Relaxed structures: V7Ru

In V7Ru, every V atom was replaced by Mn, Nb or Mo. Each began in the structure of V7Ru, and the atoms and the lattice relaxed within its symmetry.

V7Ru (Im-3m), relaxed in PBEsol (our DFT code):
{"group": "Im-3m", "cell": {"a": 5.908}, "sites": [["Ru", "2a", 0, 0, 0], ["V", "6b", 0, 0, 0.5], ["V", "8c", 0.25, 0.25, 0.25]]}

V7Ru (Im-3m), relaxed in LDA (VASP):
{"group": "Im-3m", "cell": {"a": 5.858}, "sites": [["Ru", "2a", 0, 0, 0], ["V", "6b", 0, 0, 0.5], ["V", "8c", 0.25, 0.25, 0.25]]}

V7Ru (Im-3m), relaxed in rMS-RPBEl (VASP):
{"group": "Im-3m", "cell": {"a": 5.963}, "sites": [["Ru", "2a", 0, 0, 0], ["V", "6b", 0, 0, 0.5], ["V", "8c", 0.25, 0.25, 0.25]]}

V7Ru (Im-3m), relaxed in HSE06 (our DFT code):
{"group": "Im-3m", "cell": {"a": 5.917}, "sites": [["Ru", "2a", 0, 0, 0], ["V", "6b", 0, 0, 0.5], ["V", "8c", 0.25, 0.25, 0.25]]}

V7Ru (Im-3m), relaxed in HISS (our DFT code):
{"group": "Im-3m", "cell": {"a": 5.897}, "sites": [["Ru", "2a", 0, 0, 0], ["V", "6b", 0, 0, 0.5], ["V", "8c", 0.25, 0.25, 0.25]]}

Mn7Ru (Im-3m), spin-polarized, unstable to distortion according to a learned potential, relaxed in LDA (VASP) (doubtful):
{"group": "Im-3m", "cell": {"a": 5.545}, "sites": [["Mn", "6b", 0, 0, 0.5], ["Mn", "8c", 0.25, 0.25, 0.25], ["Ru", "2a", 0, 0, 0]]}

Mn7Ru (Im-3m), spin-polarized, unstable to distortion according to a learned potential, relaxed in r2SCAN (VASP) (doubtful):
{"group": "Im-3m", "cell": {"a": 6.217}, "sites": [["Mn", "6b", 0, 0, 0.5], ["Mn", "8c", 0.25, 0.25, 0.25], ["Ru", "2a", 0, 0, 0]]}

Mn7Ru (Im-3m), spin-polarized, unstable to distortion according to a learned potential, relaxed in HSE06 (our DFT code) (doubtful):
{"group": "Im-3m", "cell": {"a": 6.421}, "sites": [["Mn", "6b", 0, 0, 0.5], ["Mn", "8c", 0.25, 0.25, 0.25], ["Ru", "2a", 0, 0, 0]]}

Nb7Ru (Im-3m), relaxed in LDA (VASP):
{"group": "Im-3m", "cell": {"a": 6.447}, "sites": [["Nb", "6b", 0, 0, 0.5], ["Nb", "8c", 0.25, 0.25, 0.25], ["Ru", "2a", 0, 0, 0]]}

Nb7Ru (Im-3m), relaxed in rMS-RPBEl (VASP):
{"group": "Im-3m", "cell": {"a": 6.502}, "sites": [["Nb", "6b", 0, 0, 0.5], ["Nb", "8c", 0.25, 0.25, 0.25], ["Ru", "2a", 0, 0, 0]]}

Nb7Ru (Im-3m), relaxed in HSE06 (our DFT code):
{"group": "Im-3m", "cell": {"a": 6.488}, "sites": [["Nb", "6b", 0, 0, 0.5], ["Nb", "8c", 0.25, 0.25, 0.25], ["Ru", "2a", 0, 0, 0]]}

Nb7Ru (Im-3m), relaxed in HISS (our DFT code):
{"group": "Im-3m", "cell": {"a": 6.49}, "sites": [["Nb", "6b", 0, 0, 0.5], ["Nb", "8c", 0.25, 0.25, 0.25], ["Ru", "2a", 0, 0, 0]]}

Mo7Ru (Im-3m), relaxed in PBEsol (our DFT code):
{"group": "Im-3m", "cell": {"a": 6.229}, "sites": [["Mo", "6b", 0, 0, 0.5], ["Mo", "8c", 0.25, 0.25, 0.25], ["Ru", "2a", 0, 0, 0]]}

Mo7Ru (Im-3m), relaxed in LDA (VASP):
{"group": "Im-3m", "cell": {"a": 6.197}, "sites": [["Mo", "6b", 0, 0, 0.5], ["Mo", "8c", 0.25, 0.25, 0.25], ["Ru", "2a", 0, 0, 0]]}

Mo7Ru (Im-3m), relaxed in r2SCAN (VASP):
{"group": "Im-3m", "cell": {"a": 6.277}, "sites": [["Mo", "6b", 0, 0, 0.5], ["Mo", "8c", 0.25, 0.25, 0.25], ["Ru", "2a", 0, 0, 0]]}

Mo7Ru (Im-3m), relaxed in rMS-RPBEl (VASP):
{"group": "Im-3m", "cell": {"a": 6.267}, "sites": [["Mo", "6b", 0, 0, 0.5], ["Mo", "8c", 0.25, 0.25, 0.25], ["Ru", "2a", 0, 0, 0]]}

Mo7Ru (Im-3m), relaxed in HSE06 (our DFT code):
{"group": "Im-3m", "cell": {"a": 6.236}, "sites": [["Mo", "6b", 0, 0, 0.5], ["Mo", "8c", 0.25, 0.25, 0.25], ["Ru", "2a", 0, 0, 0]]}

Mo7Ru (Im-3m), relaxed in HISS (our DFT code):
{"group": "Im-3m", "cell": {"a": 6.223}, "sites": [["Mo", "6b", 0, 0, 0.5], ["Mo", "8c", 0.25, 0.25, 0.25], ["Ru", "2a", 0, 0, 0]]}

Mo7Ru (Im-3m), held on the lattice of V7Ru, relaxed in PBEsol (our DFT code):
{"group": "Im-3m", "cell": {"a": 5.908}, "sites": [["Mo", "6b", 0, 0, 0.5], ["Mo", "8c", 0.25, 0.25, 0.25], ["Ru", "2a", 0, 0, 0]]}

Mo7Ru (Im-3m), held on the lattice of V7Ru, relaxed in LDA (VASP):
{"group": "Im-3m", "cell": {"a": 5.858}, "sites": [["Mo", "6b", 0, 0, 0.5], ["Mo", "8c", 0.25, 0.25, 0.25], ["Ru", "2a", 0, 0, 0]]}

Mo7Ru (Im-3m), held on the lattice of V7Ru, relaxed in r2SCAN (VASP):
{"group": "Im-3m", "cell": {"a": 5.959}, "sites": [["Mo", "6b", 0, 0, 0.5], ["Mo", "8c", 0.25, 0.25, 0.25], ["Ru", "2a", 0, 0, 0]]}

Mo7Ru (Im-3m), held on the lattice of V7Ru, relaxed in rMS-RPBEl (VASP):
{"group": "Im-3m", "cell": {"a": 5.963}, "sites": [["Mo", "6b", 0, 0, 0.5], ["Mo", "8c", 0.25, 0.25, 0.25], ["Ru", "2a", 0, 0, 0]]}

Mo7Ru (Im-3m), held on the lattice of V7Ru, relaxed in HSE06 (our DFT code):
{"group": "Im-3m", "cell": {"a": 5.917}, "sites": [["Mo", "6b", 0, 0, 0.5], ["Mo", "8c", 0.25, 0.25, 0.25], ["Ru", "2a", 0, 0, 0]]}

Mo7Ru (Im-3m), held on the lattice of V7Ru, relaxed in HISS (our DFT code):
{"group": "Im-3m", "cell": {"a": 5.897}, "sites": [["Mo", "6b", 0, 0, 0.5], ["Mo", "8c", 0.25, 0.25, 0.25], ["Ru", "2a", 0, 0, 0]]}
